Relaxed crystal structures

CdIn3GeN5 (P21), relaxed in r2SCAN:
{"group": "P2_1", "cell": {"a": 5.95, "b": 5.612, "c": 9.226, "beta": 108.69}, "sites": [["In", "2a", 0.3242, 0, -0.0013], ["Ge", "2a", 0.9245, 0.0018, 0.2018], ["In", "2a", 0.5203, 0.0034, 0.3923], ["In", "2a", 0.1326, -0.0023, 0.599], ["Cd", "2a", 0.7459, -0.0017, 0.8094], ["N", "2a", 0.3151, 0.3834, 0.9669], ["N", "2a", 0.911, 0.3336, 0.2023], ["N", "2a", 0.5306, 0.3834, 0.4033], ["N", "2a", 0.1302, 0.3872, 0.6185], ["N", "2a", 0.7793, 0.4027, 0.8049]]}
